Relaxed point defects in HfEr2Th2Rh2O12 (C2/m)

Each is one defect in a periodic cell, named by the atoms that it adds and removes. Nearby atoms may have rearranged, and its site needn't be the most stable one. Unless it was free, the lattice is the bulk crystal's, which may come from another functional.

One O vacancy (Er12Hf6O71Rh12Th12), relaxed in r2SCAN:
113
Lattice="-4.0244 8.8288 -6.8548 -4.0244 -8.8288 -6.8548 -20.2712 0 -13.6773" pbc="T T T"
O -23.547 0 -22.568
O -23.835 -2.982 -22.53
O -23.835 2.982 -22.53
Er -21.563 0 -21.497
O -19.791 -1.406 -20.929
O -19.791 1.406 -20.929
Hf -24.3 -2.94 -20.559
Hf -24.3 2.94 -20.559
Hf -18.175 0 -20.54
O -22.688 -4.358 -20.135
O -22.684 -1.543 -20.134
O -22.684 1.543 -20.134
O -22.688 4.358 -20.135
Er -20.904 -2.954 -19.559
Er -20.904 2.954 -19.559
O -18.913 -2.981 -18.472
O -18.724 0 -18.499
O -18.913 2.981 -18.472
Th -22.767 -5.899 -18.258
Th -22.767 5.899 -18.258
Th -22.759 0 -18.244
O -21.119 -7.472 -17.857
O -21.119 7.472 -17.857
O -21.128 -4.363 -17.831
O -21.125 -1.565 -17.819
O -21.125 1.565 -17.819
O -21.128 4.363 -17.831
Rh -19.205 -7.48 -17.163
Rh -19.205 7.48 -17.163
Rh -19.222 -4.513 -17.139
Rh -19.219 -1.458 -17.123
Rh -19.219 1.458 -17.123
Rh -19.222 4.513 -17.139
O -17.319 -7.47 -16.415
O -17.321 -4.369 -16.409
O -17.311 -1.562 -16.406
O -17.311 1.562 -16.406
O -17.321 4.369 -16.409
O -17.319 7.47 -16.415
Th -15.688 -5.914 -15.978
Th -15.677 0 -15.979
Th -15.688 5.914 -15.978
O -19.522 -2.982 -15.79
O -13.417 0 -15.773
O -19.522 2.982 -15.79
O -13.623 -2.942 -15.737
O -19.725 0 -15.742
O -13.623 2.942 -15.737
Er -17.56 -2.959 -14.673
Er -11.443 0 -14.692
Er -17.56 2.959 -14.673
O -15.766 -4.34 -14.089
O -15.76 -1.514 -14.066
O -9.652 -1.405 -14.108
O -9.652 1.405 -14.108
O -15.76 1.514 -14.066
O -15.766 4.34 -14.089
Hf -14.167 -2.943 -13.704
Hf -14.167 2.943 -13.704
O -12.568 -4.336 -13.298
O -12.57 -1.517 -13.301
O -18.667 -1.399 -13.308
O -18.667 1.399 -13.308
O -12.57 1.517 -13.301
O -12.568 4.336 -13.298
Er -10.774 -2.93 -12.724
Er -16.933 0 -12.733
Er -10.774 2.93 -12.724
O -14.7 -2.847 -11.66
O -8.581 0 -11.681
O -14.7 2.847 -11.66
O -8.793 -2.932 -11.631
O -8.793 2.932 -11.631
Th -12.626 -5.876 -11.408
Th -12.683 0 -11.428
Th -12.626 5.876 -11.408
O -10.993 -7.433 -10.983
O -11.003 -4.31 -10.98
O -11.014 -1.502 -10.989
O -11.014 1.502 -10.989
O -11.003 4.31 -10.98
O -10.993 7.433 -10.983
Rh -9.086 -7.321 -10.28
Rh -9.095 -4.438 -10.279
Rh -9.098 -1.429 -10.279
Rh -9.098 1.429 -10.279
Rh -9.095 4.438 -10.279
Rh -9.086 7.321 -10.28
O -7.176 -7.427 -9.569
O -7.185 -4.327 -9.579
O -7.188 -1.546 -9.575
O -7.188 1.546 -9.575
O -7.185 4.327 -9.579
O -7.176 7.427 -9.569
Th -5.542 -5.86 -9.134
Th -5.546 0 -9.143
Th -5.542 5.86 -9.134
O -9.402 -2.927 -8.917
O -9.594 0 -8.874
O -9.402 2.927 -8.917
Er -7.426 -2.942 -7.825
Er -7.426 2.942 -7.825
O -5.666 -4.359 -7.226
O -5.647 -1.533 -7.245
O -5.647 1.533 -7.245
O -5.666 4.359 -7.226
O -8.535 -1.407 -6.442
O -8.535 1.407 -6.442
Er -6.737 0 -5.869
O -4.581 -2.954 -4.797
O -4.754 0 -4.777
O -4.581 2.954 -4.797
Hf -0.018 0 -0.02
